Relaxed structures from a DFT study of an O vacancy in amorphous In-Ga-Zn oxide (In:Ga:Zn = 1:3:6)

They can include metastable forms and reference structures, such as a clean host or a free molecule. Learned potentials proposed many of the starting structures, and made any amorphous part.

A periodic cell (Ga21In7O83Zn42, charge +2), relaxed in r2SCAN:
153
Lattice="12.3624 0 0 0 12.3624 0 0 0 12.3624" pbc="T T T"
Zn 11.258 3.055 0.154
Zn 10.526 8.275 0.155
O 4.322 10.825 0.217
Ga 6.556 3.873 0.433
In 2.94 8.094 0.434
Ga 5.667 9.614 0.739
Ga 1.181 0.904 0.829
Zn 10.607 12.305 0.755
O 7.34 2.272 0.93
O 8.737 8.416 0.945
O 7.333 5.48 0.968
O 2.401 3.577 1.106
O 0.037 11.79 1.113
Zn 3.433 5.213 1.203
Zn 8.604 10.373 1.171
O 9.934 3.563 1.423
Zn 10.023 5.466 1.388
O 6.792 10.928 1.388
O 2.867 0.699 1.478
O 12.08 5.507 1.495
Zn 6.756 0.46 1.575
O 5.1 4.169 1.626
O 2.086 9.869 1.632
O 0.085 2.148 1.677
O 4.559 8.544 1.736
Ga 3.313 11.294 1.695
O 11.585 8.736 1.84
O 9.091 0.413 1.903
Ga 0.454 7.164 1.863
O 2.351 6.658 2.018
Ga 0.347 10.231 2.007
Ga 8.855 2.3 2.066
Zn 3.895 2.414 2.078
Zn 0.824 4.08 2.179
Ga 6.131 5.497 2.59
Zn 8.455 7.677 2.643
O 5.51 1.286 2.888
O 6.711 7.191 3.099
O 9.595 6.204 3.26
O 9.028 10.204 3.344
O 4.126 11.111 3.316
Zn 4.194 9.181 3.546
Ga 12.329 1.89 3.557
O 7.176 4.295 3.564
O 0.401 7.219 3.767
Zn 10.632 9.238 3.836
O 8.544 2.002 3.889
Zn 2.441 6.662 3.94
O 12.331 10.34 3.871
Zn 6.553 2.514 4.009
O 3.676 2.992 4.047
O 0.211 3.654 4.005
O 1.434 0.819 4.077
O 4.816 5.816 4.065
In 9.192 12.307 4.066
Ga 5.165 12.315 4.209
O 11.108 0.757 4.286
Ga 8.397 5.31 4.47
Zn 11.139 6.444 4.534
Zn 7.446 9.986 4.506
O 6.951 11.915 4.59
Zn 0.883 8.866 4.747
O 5.748 9.139 4.74
O 2.805 8.435 4.761
Ga 5.906 7.22 4.882
Ga 2.798 1.643 5.003
Zn 0.172 11.938 4.982
Ga 3.973 4.492 5.062
O 2.433 5.418 5.368
O 10.403 8.146 5.405
O 9.538 4.416 5.561
O 7.479 6.465 5.583
O 4.173 0.596 5.651
Zn 8.901 2.63 5.72
In 0.782 4.317 5.938
O 6.828 2.268 5.964
O 1.859 2.53 6.316
O 11.791 5.873 6.324
O 9.248 12.043 6.29
Zn 8.659 7.713 6.43
O 7.779 9.417 6.439
Zn 7.332 0.327 6.451
O 4.914 7.505 6.495
Ga 2.94 8.311 6.636
O 0.857 8.931 6.717
O 4.547 4.227 6.877
O 0.142 11.997 6.922
In 5.678 9.549 6.964
Zn 10.078 5.204 7.202
Ga 6.105 3.256 7.333
O 3.576 9.91 7.306
In 11.469 7.798 7.387
Zn 9.139 10.409 7.391
O 9.306 2.083 7.507
O 6.088 11.652 7.484
Zn 1.14 1.196 7.607
Zn 10.575 0.615 7.665
Zn 4.415 6.086 7.684
Zn 4.492 0.473 7.763
Ga 0.283 10.394 7.818
O 9.616 6.97 7.961
O 2.746 7.062 7.959
O 1.097 4.331 8.111
O 10.896 9.787 8.106
Zn 2.83 3.317 8.2
O 7.421 4.291 8.152
O 2.845 1.368 8.477
O 5.569 2.06 8.598
Zn 1.288 6.142 8.623
O 12.01 1.814 8.671
Ga 8.84 3.243 8.817
O 10.21 4.481 9.063
O 5.745 9.252 9.11
Zn 12.01 3.67 9.275
O 8.423 10.201 9.329
Zn 6.472 11.171 9.345
O 12.171 7.047 9.38
In 3.254 10.098 9.371
O 1.152 10.202 9.408
O 5.164 6.135 9.472
O 10.434 12.151 9.541
Zn 7.01 5.473 9.591
O 4.259 11.825 9.754
Zn 10 6.426 9.939
Zn 7.464 8.63 9.895
O 3.061 3.918 10.132
Ga 10.121 10.39 10.118
Ga 6.189 2.097 10.336
O 8.108 2.441 10.287
Zn 12.012 0.904 10.367
Zn 3.168 1.145 10.361
O 8.05 6.856 10.362
Zn 4.9 7.858 10.446
Zn 0.544 8.595 10.493
O 6.845 0.177 10.687
Ga 4.393 4.98 10.735
O 3.144 8.609 10.778
In 8.901 0.598 10.884
O 6.056 4.049 11.002
O 11.103 9.161 10.96
O 0.044 4.014 11.229
O 1.383 1.292 11.362
O 4.723 1.712 11.467
Zn 1.876 3.342 11.568
Zn 5.092 12.182 11.576
O 6.302 8.532 11.735
O 10.695 1.383 11.755
Zn 12.266 5.879 11.77
O 10.352 6.361 11.942
O 9.45 11.165 11.932
O 4.002 6.211 12.024
Zn 7.58 7.09 12.286
O 0.88 7.541 12.272

A periodic cell (Ga21In7O83Zn42, charge +2), relaxed in HSE06:
153
Lattice="12.3624 0 0 0 12.3624 0 0 0 12.3624" pbc="T T T"
Zn 11.256 3.042 0.153
Zn 10.537 8.266 0.162
O 4.33 10.841 0.211
Ga 6.549 3.879 0.44
In 2.938 8.095 0.422
Ga 5.659 9.619 0.724
Ga 1.177 0.896 0.838
Zn 10.594 12.319 0.762
O 7.336 2.288 0.948
O 7.319 5.486 0.969
O 8.746 8.412 0.952
O 2.396 3.584 1.121
O 0.024 11.793 1.121
Zn 3.427 5.219 1.205
Zn 8.589 10.362 1.17
O 9.94 3.558 1.424
Zn 10.046 5.456 1.396
O 6.787 10.929 1.368
O 2.856 0.693 1.489
O 12.095 5.517 1.503
Zn 6.782 0.459 1.614
O 5.096 4.181 1.631
O 2.084 9.883 1.609
O 0.086 2.143 1.686
O 4.543 8.566 1.719
Ga 3.32 11.293 1.684
O 11.603 8.739 1.834
O 9.077 0.428 1.912
Ga 0.466 7.175 1.862
O 2.352 6.674 2.015
Ga 0.354 10.235 2.004
Ga 8.849 2.313 2.072
Zn 3.887 2.416 2.093
Zn 0.817 4.076 2.194
Ga 6.13 5.49 2.598
Zn 8.435 7.636 2.626
O 5.512 1.288 2.897
O 6.689 7.191 3.089
O 9.597 6.198 3.261
O 4.127 11.116 3.306
O 9.036 10.235 3.365
Zn 4.208 9.191 3.543
Ga 12.329 1.887 3.562
O 7.184 4.296 3.563
O 0.405 7.23 3.762
Zn 10.637 9.269 3.846
O 8.553 2.006 3.894
Zn 2.435 6.673 3.94
O 12.349 10.337 3.868
Zn 6.562 2.512 4.016
O 0.203 3.644 4.018
O 1.432 0.831 4.091
O 3.681 2.987 4.062
O 4.827 5.808 4.079
In 9.194 12.32 4.069
Ga 5.152 12.319 4.207
O 11.11 0.745 4.271
Ga 8.404 5.306 4.467
Zn 11.149 6.456 4.534
Zn 7.447 10.008 4.527
O 6.941 11.928 4.578
O 5.755 9.134 4.745
O 2.817 8.434 4.766
Zn 0.896 8.867 4.752
Ga 5.911 7.219 4.88
Ga 2.795 1.649 5.015
Zn 0.177 11.94 4.979
Ga 3.975 4.492 5.066
O 2.425 5.399 5.34
O 10.412 8.15 5.397
O 4.162 0.59 5.647
O 9.534 4.423 5.568
O 7.491 6.476 5.559
Zn 8.901 2.639 5.731
In 0.786 4.319 5.936
O 6.833 2.271 5.97
O 1.849 2.534 6.319
O 11.802 5.874 6.323
O 9.235 12.055 6.289
Zn 7.316 0.323 6.439
Zn 8.665 7.717 6.418
O 7.78 9.418 6.447
O 4.929 7.506 6.496
Ga 2.955 8.304 6.633
O 0.854 8.927 6.718
O 4.56 4.233 6.87
O 0.153 11.989 6.921
In 5.682 9.537 6.967
Zn 10.093 5.211 7.203
Ga 6.104 3.255 7.334
O 3.586 9.886 7.325
In 11.461 7.807 7.376
Zn 9.145 10.415 7.39
O 9.321 2.096 7.514
O 6.082 11.637 7.473
Zn 1.133 1.196 7.606
Zn 10.572 0.621 7.679
Zn 4.431 6.088 7.684
Zn 4.488 0.463 7.771
Ga 0.281 10.387 7.811
O 2.747 7.038 7.926
O 9.622 6.976 7.948
O 1.083 4.33 8.106
O 10.9 9.787 8.086
Zn 2.807 3.312 8.221
O 7.414 4.281 8.163
O 2.837 1.367 8.477
O 5.572 2.056 8.591
Zn 1.278 6.146 8.597
O 12.015 1.805 8.689
Ga 8.835 3.243 8.82
O 10.203 4.478 9.063
O 5.773 9.236 9.098
Zn 12.005 3.666 9.278
O 8.43 10.194 9.331
Zn 6.497 11.155 9.322
O 12.169 7.059 9.351
In 3.235 10.096 9.373
O 1.146 10.197 9.402
O 5.16 6.128 9.48
O 10.419 12.15 9.549
Zn 6.998 5.456 9.61
O 4.24 11.811 9.738
Zn 10.003 6.42 9.934
Zn 7.479 8.614 9.883
O 3.058 3.912 10.146
Ga 10.101 10.403 10.143
Ga 6.187 2.09 10.327
O 8.102 2.434 10.284
Zn 12.011 0.898 10.379
Zn 3.164 1.137 10.357
O 8.055 6.841 10.358
Zn 4.914 7.865 10.437
Zn 0.509 8.598 10.484
O 6.856 0.17 10.658
Ga 4.385 4.979 10.738
O 3.175 8.626 10.783
In 8.897 0.601 10.881
O 6.045 4.046 11.013
O 11.077 9.163 10.958
O 0.044 4.011 11.235
O 1.382 1.287 11.377
O 4.729 1.698 11.447
Zn 5.104 12.169 11.537
Zn 1.871 3.337 11.584
O 6.309 8.533 11.735
O 10.682 1.379 11.751
Zn 12.269 5.874 11.789
O 10.361 6.359 11.946
O 9.441 11.178 11.938
O 3.976 6.205 12.017
Zn 7.585 7.092 12.279
O 0.886 7.545 12.264

A periodic cell (Ga21In7O83Zn42, charge +2), relaxed in r2SCAN:
153
Lattice="12.3624 0 0 0 12.3624 0 0 0 12.3624" pbc="T T T"
Zn 11.24 3.058 0.14
Zn 10.501 8.278 0.213
O 4.276 10.846 0.266
Ga 6.591 3.855 0.433
In 2.931 8.152 0.474
Zn 10.692 12.234 0.676
Ga 5.652 9.651 0.761
Ga 1.205 0.943 0.86
O 7.363 2.204 0.852
O 7.359 5.472 0.941
O 8.72 8.411 0.967
O 2.426 3.631 1.073
Zn 8.574 10.357 1.102
O 0.108 11.796 1.124
Zn 3.5 5.253 1.164
O 6.794 10.995 1.344
O 9.915 3.553 1.411
Zn 9.971 5.478 1.436
Zn 6.554 0.507 1.486
O 12.065 5.536 1.481
O 2.873 0.748 1.552
O 5.143 4.168 1.628
O 0.087 2.186 1.682
O 11.714 8.759 1.651
Ga 0.448 7.198 1.81
O 4.574 8.55 1.756
O 2.094 9.896 1.798
Ga 3.303 11.337 1.768
O 9.26 0.339 1.898
Ga 8.875 2.219 1.988
O 2.354 6.663 1.986
Zn 3.895 2.481 2.11
Zn 0.866 4.153 2.141
Ga 0.318 10.253 2.094
Ga 6.214 5.537 2.573
Zn 8.555 7.921 2.82
O 5.507 1.337 2.917
O 6.792 7.216 3.133
O 9.597 6.258 3.298
O 8.904 9.984 3.344
O 4.239 11.143 3.317
O 7.271 4.314 3.487
Ga 12.337 2.01 3.563
Zn 4.18 9.207 3.561
O 0.404 7.308 3.724
O 8.478 1.947 3.795
Zn 2.382 6.712 3.917
O 12.191 10.439 3.933
Zn 6.593 2.6 4.009
O 3.571 3.016 4.05
O 0.264 3.766 3.971
In 9.091 12.262 3.969
O 1.306 0.808 4.101
O 4.881 5.783 4.063
Ga 5.193 0.023 4.261
O 10.97 1.186 4.504
Ga 8.443 5.284 4.489
Zn 11.141 6.583 4.495
Zn 10.407 9.746 4.635
Zn 7.386 9.998 4.58
O 2.77 8.478 4.749
Zn 0.848 8.956 4.71
O 6.988 11.964 4.718
O 5.713 9.137 4.767
Ga 5.939 7.206 4.883
Ga 2.724 1.63 4.984
Ga 3.949 4.519 5.05
Zn 12.281 12.068 5.064
Zn 9.611 2.436 5.369
O 2.44 5.498 5.369
O 4.083 0.571 5.649
O 9.537 4.3 5.569
O 7.489 6.401 5.629
O 10.354 8.113 5.577
O 9.849 11.361 5.751
O 6.544 2.313 5.9
In 0.801 4.369 5.932
O 1.786 2.528 6.288
O 11.772 5.88 6.267
Zn 7.234 0.6 6.524
O 4.903 7.5 6.477
O 7.737 9.347 6.49
Zn 8.607 7.626 6.577
Ga 2.922 8.316 6.616
O 0.848 8.924 6.697
O 4.436 4.267 6.915
In 5.645 9.556 6.972
O 0.139 11.985 6.999
O 9.078 1.562 7.171
Zn 10.095 5.168 7.187
Ga 6 3.298 7.309
O 3.549 9.925 7.291
Zn 9.164 10.339 7.323
In 11.508 7.726 7.413
O 6.117 11.69 7.461
Zn 1.167 1.206 7.612
Zn 4.461 0.468 7.749
Zn 10.704 0.528 7.727
Zn 4.442 6.141 7.728
Ga 0.305 10.347 7.844
O 2.782 7.142 8.026
O 7.43 4.198 8.078
O 1.112 4.334 8.109
O 9.646 6.893 8.059
O 10.911 9.743 8.138
Zn 2.864 3.36 8.184
O 2.85 1.419 8.473
Ga 8.784 2.945 8.476
O 5.554 2.044 8.574
O 12.014 1.765 8.674
O 10.198 4.052 8.735
Zn 1.395 6.109 8.677
O 5.674 9.287 9.119
Zn 12.004 3.65 9.244
O 8.4 10.218 9.257
Zn 6.46 11.19 9.314
O 12.225 6.987 9.358
In 3.294 10.014 9.376
O 1.151 10.104 9.446
Zn 7.184 5.444 9.507
O 5.287 6.09 9.461
O 10.487 12.085 9.549
O 4.201 11.817 9.726
Zn 7.379 8.69 9.923
O 8.125 2.247 10.036
Ga 10.114 10.306 10.029
O 3.095 3.963 10.126
Zn 10.024 6.919 10.052
Zn 3.159 1.156 10.349
Ga 6.209 2.046 10.304
Zn 12.033 0.92 10.399
O 8.015 6.919 10.364
Zn 0.499 8.53 10.5
Zn 4.929 7.741 10.565
O 6.827 0.109 10.731
Ga 4.51 4.926 10.717
O 3.231 8.607 10.845
O 10.842 8.818 10.757
In 8.906 0.513 10.862
O 6.152 3.968 10.983
O 0.031 3.99 11.198
O 1.396 1.313 11.385
O 4.73 1.689 11.444
Zn 1.888 3.383 11.543
Zn 5.034 12.142 11.537
O 10.672 1.367 11.746
Zn 12.217 5.851 11.761
O 6.319 8.587 11.76
O 9.531 11.077 11.883
O 4.149 6.202 11.988
O 10.324 6.352 11.976
O 0.933 7.494 12.176
Zn 7.599 7.115 12.317

A periodic cell (Ga21In7O83Zn42, charge +2), relaxed in HSE06:
153
Lattice="12.3624 0 0 0 12.3624 0 0 0 12.3624" pbc="T T T"
Zn 11.233 3.048 0.136
Zn 10.512 8.277 0.213
O 4.276 10.863 0.262
Ga 6.584 3.856 0.439
In 2.899 8.202 0.488
Ga 5.638 9.657 0.747
Zn 10.677 12.242 0.681
Ga 1.2 0.941 0.872
O 7.361 2.215 0.871
O 7.345 5.469 0.938
O 8.728 8.409 0.962
O 2.421 3.653 1.085
Zn 8.553 10.347 1.087
O 0.093 11.804 1.133
Zn 3.493 5.275 1.157
O 6.783 11.002 1.312
O 9.915 3.55 1.411
Zn 9.984 5.473 1.445
Zn 6.562 0.513 1.506
O 12.072 5.547 1.488
O 2.862 0.753 1.568
O 5.138 4.181 1.629
O 11.73 8.767 1.646
O 0.088 2.186 1.694
O 4.553 8.576 1.746
Ga 0.451 7.206 1.813
O 2.088 9.924 1.782
Ga 3.312 11.35 1.762
O 9.254 0.348 1.912
Ga 8.872 2.227 1.997
O 2.353 6.692 1.98
Zn 3.886 2.498 2.124
Ga 0.316 10.264 2.096
Zn 0.855 4.15 2.152
Ga 6.22 5.53 2.577
Zn 8.541 7.919 2.813
O 5.506 1.341 2.924
O 6.78 7.213 3.127
O 9.598 6.262 3.299
O 8.887 9.977 3.342
O 4.243 11.152 3.311
O 7.281 4.314 3.484
Ga 12.337 2.009 3.574
Zn 4.194 9.223 3.567
O 0.405 7.317 3.722
O 8.485 1.946 3.8
Zn 2.375 6.726 3.917
O 12.197 10.437 3.933
Zn 6.602 2.601 4.013
O 0.263 3.76 3.983
In 9.087 12.268 3.967
O 1.302 0.815 4.116
O 3.575 3.014 4.066
O 4.896 5.772 4.076
Ga 5.185 0.031 4.26
O 10.968 1.187 4.504
Ga 8.45 5.283 4.483
Zn 11.146 6.588 4.498
Zn 10.399 9.748 4.612
Zn 7.386 10.016 4.604
Zn 0.853 8.959 4.72
O 6.985 11.977 4.704
O 2.776 8.481 4.753
O 5.721 9.13 4.774
Ga 5.946 7.201 4.882
Ga 2.72 1.635 4.994
Ga 3.953 4.52 5.056
Zn 12.272 12.07 5.065
O 2.438 5.486 5.345
Zn 9.61 2.44 5.377
O 4.076 0.57 5.644
O 9.544 4.307 5.564
O 7.499 6.404 5.612
O 10.364 8.121 5.575
O 9.829 11.352 5.722
O 6.543 2.32 5.903
In 0.809 4.375 5.928
O 1.773 2.533 6.287
O 11.786 5.884 6.27
Zn 7.221 0.604 6.514
O 4.915 7.499 6.477
O 7.735 9.34 6.501
Zn 8.613 7.623 6.565
Ga 2.936 8.312 6.612
O 0.842 8.926 6.7
O 4.44 4.266 6.915
In 5.648 9.542 6.977
O 0.134 11.984 7.003
O 9.088 1.564 7.179
Zn 10.111 5.17 7.186
Ga 5.997 3.294 7.313
O 3.56 9.906 7.301
Zn 9.177 10.323 7.313
In 11.502 7.736 7.404
O 6.12 11.679 7.444
Zn 1.166 1.207 7.611
Zn 4.451 6.144 7.729
Zn 4.459 0.453 7.757
Zn 10.718 0.55 7.755
Ga 0.309 10.345 7.844
O 9.656 6.897 8.047
O 2.781 7.126 7.999
O 7.425 4.186 8.087
O 1.11 4.337 8.103
O 10.916 9.748 8.137
Zn 2.854 3.356 8.189
O 2.849 1.42 8.467
Ga 8.781 2.942 8.478
O 5.566 2.033 8.569
O 12.032 1.758 8.701
O 10.202 4.036 8.719
Zn 1.379 6.119 8.652
O 5.675 9.289 9.113
Zn 12.005 3.649 9.246
O 12.224 7.009 9.334
O 8.404 10.198 9.256
Zn 6.497 11.178 9.282
In 3.306 9.997 9.376
O 1.168 10.103 9.435
Zn 7.173 5.429 9.523
O 5.281 6.068 9.466
O 10.478 12.08 9.556
O 4.179 11.807 9.707
Zn 7.356 8.678 9.927
O 8.131 2.236 10.037
Zn 10.024 6.935 10.047
Ga 10.104 10.306 10.03
O 3.099 3.924 10.139
Zn 3.164 1.16 10.343
Ga 6.217 2.03 10.297
Zn 12.042 0.911 10.419
O 8.018 6.913 10.358
Zn 0.489 8.538 10.491
Zn 4.908 7.693 10.622
O 6.845 0.097 10.703
Ga 4.51 4.893 10.711
O 10.838 8.828 10.756
In 8.911 0.508 10.854
O 3.242 8.624 10.867
O 6.151 3.95 10.99
O 0.028 3.995 11.203
O 1.4 1.311 11.403
O 4.747 1.665 11.431
Zn 5.045 12.116 11.487
Zn 1.878 3.38 11.56
O 10.664 1.362 11.743
Zn 12.214 5.854 11.778
O 6.313 8.576 11.766
O 9.525 11.085 11.883
O 4.143 6.178 11.963
O 10.327 6.356 11.979
O 0.932 7.506 12.175
Zn 7.614 7.11 12.313

A periodic cell (Ga21In7O83Zn42, charge +2), relaxed in r2SCAN:
153
Lattice="12.3624 0 0 0 12.3624 0 0 0 12.3624" pbc="T T T"
O 4.225 10.87 0.249
Zn 11.333 3.124 0.3
O 4.921 1.46 0.431
Ga 6.036 2.932 0.413
In 2.943 8.069 0.52
O 8.79 8.441 0.602
O 7.565 1.918 0.746
Zn 10.636 12.108 0.716
Ga 5.56 9.656 0.757
Ga 1.065 0.794 0.968
O 2.461 3.47 1.108
Zn 3.452 5.121 1.078
Zn 8.518 10.291 1.132
O 0.032 11.636 1.096
Zn 10.158 5.513 1.246
O 9.867 3.621 1.435
O 12.172 5.401 1.403
O 6.738 10.904 1.389
Zn 6.357 0.38 1.507
O 5.21 4.142 1.547
O 7.187 6.559 1.676
O 11.632 8.603 1.685
O 2.638 0.532 1.802
O 0.089 2.134 1.812
Ga 0.439 7.094 1.813
O 4.567 8.516 1.82
O 2.07 9.743 1.77
Ga 3.265 11.188 1.8
O 9.353 0.285 2.047
Ga 8.982 2.151 1.958
O 2.41 6.532 2.01
Ga 0.283 10.093 2.03
Zn 3.788 2.154 2.075
Zn 0.967 4.086 2.223
Ga 6.14 5.392 2.524
Zn 8.588 7.77 2.468
O 9.81 6.296 3.013
O 5.569 1.302 3.059
O 8.705 9.602 3.188
O 4.27 11.045 3.34
O 7.271 4.321 3.5
Zn 4.172 9.125 3.647
Ga 0.031 2.009 3.705
O 0.427 7.194 3.727
O 8.565 2.076 3.79
O 12.191 10.371 3.833
Zn 2.384 6.751 3.924
O 3.542 2.954 3.963
O 5.046 5.878 4.026
In 9.06 0.037 4.073
Zn 6.68 2.55 4.053
O 0.357 3.788 4.065
Ga 8.641 5.342 4.111
Zn 10.35 9.542 4.232
Ga 5.178 12.319 4.298
O 1.258 0.792 4.366
Zn 7.339 9.853 4.549
O 10.949 1.286 4.553
Zn 11.197 6.435 4.564
Zn 0.675 8.887 4.709
O 6.971 11.812 4.7
O 7.813 6.862 4.806
O 2.68 8.513 4.8
Ga 4.032 4.461 4.876
O 5.656 8.834 4.901
Ga 2.751 1.621 5.067
Zn 11.997 11.963 5.083
Ga 6.031 7.028 5.171
Zn 9.758 2.717 5.29
O 9.834 4.678 5.308
O 2.604 5.495 5.306
O 10.03 11.145 5.338
O 10.543 8.11 5.515
O 4.129 0.577 5.69
O 6.781 2.201 5.93
In 0.966 4.445 6.005
Zn 8.713 7.746 6.337
O 1.945 2.635 6.401
O 12.003 5.996 6.446
Zn 7.111 0.392 6.512
O 7.819 9.453 6.485
O 4.726 4.371 6.59
Ga 2.59 8.639 6.651
O 0.768 9.186 6.748
O 5.962 7.08 7.014
O 12.198 12.148 7.027
Zn 10.278 5.254 7.117
In 5.777 9.438 7.148
Zn 9.31 10.586 7.135
O 9.82 2.527 7.183
Ga 6.105 3.314 7.169
O 3.68 9.929 7.287
Zn 0.908 1.319 7.46
Zn 4.313 6.066 7.533
In 11.421 7.911 7.533
O 5.92 11.581 7.608
O 8.612 12.334 7.647
O 2.808 7.191 7.732
Zn 4.341 0.38 7.853
O 9.531 6.936 7.915
Zn 10.413 0.815 7.965
O 7.425 4.358 7.982
Ga 0.223 10.613 7.952
O 1.223 4.406 8.226
O 10.868 9.896 8.229
O 2.589 1.112 8.414
O 5.391 2.174 8.453
Zn 2.693 3.055 8.464
Ga 8.942 3.398 8.513
Zn 1.375 6.257 8.54
Zn 6.926 6.139 8.671
O 12.04 1.915 8.859
O 10.264 4.614 9.034
Zn 7.277 11.637 9.013
O 5.464 8.953 9.186
Zn 12.039 3.778 9.325
O 0.05 7.314 9.327
O 5.048 5.894 9.357
In 3.544 9.961 9.405
O 1.378 10.641 9.383
O 8.391 10.126 9.529
O 10.403 12.263 9.771
Ga 6.447 2.18 9.918
O 8.296 2.389 9.88
O 4.006 11.892 9.904
Zn 2.149 0.13 10.028
Zn 9.655 6.314 9.961
Zn 7.196 8.839 10.151
Ga 10.109 10.461 10.176
O 3.153 3.606 10.261
O 7.788 6.887 10.272
Zn 11.845 1.008 10.538
Zn 4.707 7.538 10.513
O 6.709 0.427 10.592
Zn 0.753 8.695 10.594
Ga 4.506 4.733 10.663
O 2.93 8.553 10.799
O 11.359 9.46 11.032
O 5.968 3.593 11.062
In 8.798 0.774 11.16
O 0.109 3.95 11.275
O 1.26 1.132 11.487
Zn 4.888 12.359 11.506
Zn 1.892 3.111 11.601
Zn 12.354 5.847 11.674
O 10.426 6.349 11.786
O 6.05 8.518 11.76
O 4.092 6.068 11.897
O 10.606 1.453 12.009
O 9.309 11.224 11.957
Zn 7.45 7.157 12.229
O 0.96 7.438 12.272
Zn 10.605 8.304 12.34

A periodic cell (Ga21In7O83Zn42, charge +2), relaxed in HSE06:
153
Lattice="12.3624 0 0 0 12.3624 0 0 0 12.3624" pbc="T T T"
O 4.225 10.88 0.247
Zn 11.326 3.109 0.295
O 4.925 1.464 0.431
Ga 6.028 2.939 0.421
In 2.928 8.091 0.521
O 8.796 8.437 0.606
Ga 5.551 9.663 0.747
Zn 10.62 12.136 0.732
O 7.552 1.943 0.771
Ga 1.063 0.784 0.96
O 2.465 3.485 1.111
Zn 3.454 5.138 1.082
Zn 8.499 10.281 1.118
O 0.015 11.644 1.104
Zn 10.166 5.506 1.264
O 9.871 3.617 1.431
O 12.179 5.411 1.411
O 6.729 10.91 1.368
Zn 6.369 0.392 1.51
O 5.215 4.157 1.548
O 7.18 6.558 1.687
O 11.653 8.605 1.673
O 2.635 0.53 1.789
O 0.097 2.129 1.804
Ga 0.451 7.101 1.811
O 4.546 8.541 1.809
O 2.062 9.763 1.756
Ga 3.27 11.192 1.797
Ga 8.967 2.17 1.969
O 2.409 6.556 2.005
Ga 0.28 10.102 2.027
O 9.338 0.308 2.059
Zn 3.782 2.153 2.074
Zn 0.962 4.081 2.222
Ga 6.152 5.383 2.536
Zn 8.582 7.768 2.47
O 9.806 6.296 3.023
O 5.575 1.303 3.063
O 8.696 9.592 3.196
O 4.273 11.056 3.334
O 7.286 4.319 3.504
Ga 0.041 2.001 3.695
O 0.427 7.209 3.722
Zn 4.184 9.141 3.652
O 8.577 2.082 3.804
O 12.185 10.369 3.828
Zn 2.373 6.763 3.926
O 3.557 2.946 3.975
O 5.064 5.867 4.041
In 9.058 0.053 4.072
Zn 6.69 2.546 4.064
O 0.359 3.773 4.063
Ga 8.644 5.344 4.123
Zn 10.342 9.552 4.236
Ga 5.179 12.326 4.296
O 1.265 0.791 4.355
O 10.957 1.288 4.541
Zn 11.202 6.451 4.566
Zn 7.34 9.863 4.563
Zn 0.687 8.9 4.705
O 6.974 11.822 4.696
O 7.813 6.851 4.821
O 2.686 8.519 4.798
Ga 4.035 4.457 4.88
O 5.659 8.829 4.909
Ga 2.75 1.619 5.068
Zn 11.998 11.968 5.077
Ga 6.037 7.029 5.178
Zn 9.785 2.725 5.295
O 9.837 4.684 5.316
O 2.593 5.471 5.269
O 10.016 11.16 5.324
O 10.546 8.118 5.521
O 4.121 0.567 5.682
O 6.759 2.193 5.938
In 0.969 4.437 5.989
Zn 8.713 7.747 6.341
O 1.925 2.626 6.389
O 12.019 5.993 6.439
Zn 7.102 0.384 6.517
O 7.813 9.449 6.495
O 4.724 4.367 6.592
Ga 2.59 8.636 6.648
O 0.774 9.187 6.742
O 5.968 7.081 7.016
O 12.207 12.138 7.02
Zn 10.295 5.268 7.12
Zn 9.309 10.592 7.126
O 9.812 2.52 7.188
Ga 6.097 3.308 7.175
In 5.779 9.429 7.157
O 3.687 9.901 7.303
Zn 0.905 1.314 7.462
Zn 4.329 6.069 7.54
In 11.415 7.924 7.526
O 5.915 11.567 7.609
O 2.801 7.165 7.686
O 8.606 12.33 7.65
Zn 4.343 0.385 7.856
O 9.547 6.943 7.914
Ga 0.226 10.607 7.944
Zn 10.409 0.811 7.968
O 7.42 4.343 7.99
O 1.206 4.395 8.209
O 10.871 9.9 8.215
O 2.588 1.119 8.415
O 5.412 2.166 8.462
Zn 2.672 3.057 8.476
Ga 8.941 3.393 8.513
Zn 1.359 6.251 8.491
Zn 6.919 6.117 8.688
O 12.036 1.906 8.861
O 10.257 4.609 9.026
Zn 7.273 11.628 9.01
O 5.466 8.952 9.188
Zn 12.033 3.77 9.326
O 0.06 7.328 9.287
O 5.047 5.891 9.364
In 3.554 9.958 9.41
O 1.383 10.639 9.368
O 8.387 10.127 9.55
O 10.398 12.256 9.774
Ga 6.462 2.185 9.928
O 8.305 2.389 9.888
O 4.006 11.882 9.903
Zn 2.151 0.117 10.018
Zn 9.654 6.303 9.966
Zn 7.197 8.822 10.145
Ga 10.102 10.46 10.18
O 3.148 3.616 10.264
O 7.789 6.877 10.275
Zn 11.841 1.007 10.538
Zn 4.706 7.536 10.529
O 6.725 0.434 10.594
Zn 0.741 8.68 10.584
Ga 4.504 4.73 10.665
O 2.944 8.567 10.809
O 11.344 9.447 11.017
In 8.81 0.761 11.138
O 5.961 3.587 11.067
O 0.109 3.943 11.276
Zn 4.893 0 11.502
O 1.26 1.121 11.485
Zn 1.893 3.107 11.607
Zn 12.349 5.834 11.701
O 10.428 6.343 11.792
O 6.054 8.521 11.764
O 4.091 6.061 11.89
O 10.594 1.452 11.996
O 9.313 11.234 11.965
Zn 7.447 7.164 12.24
O 0.968 7.435 12.264
Zn 10.611 8.297 12.342
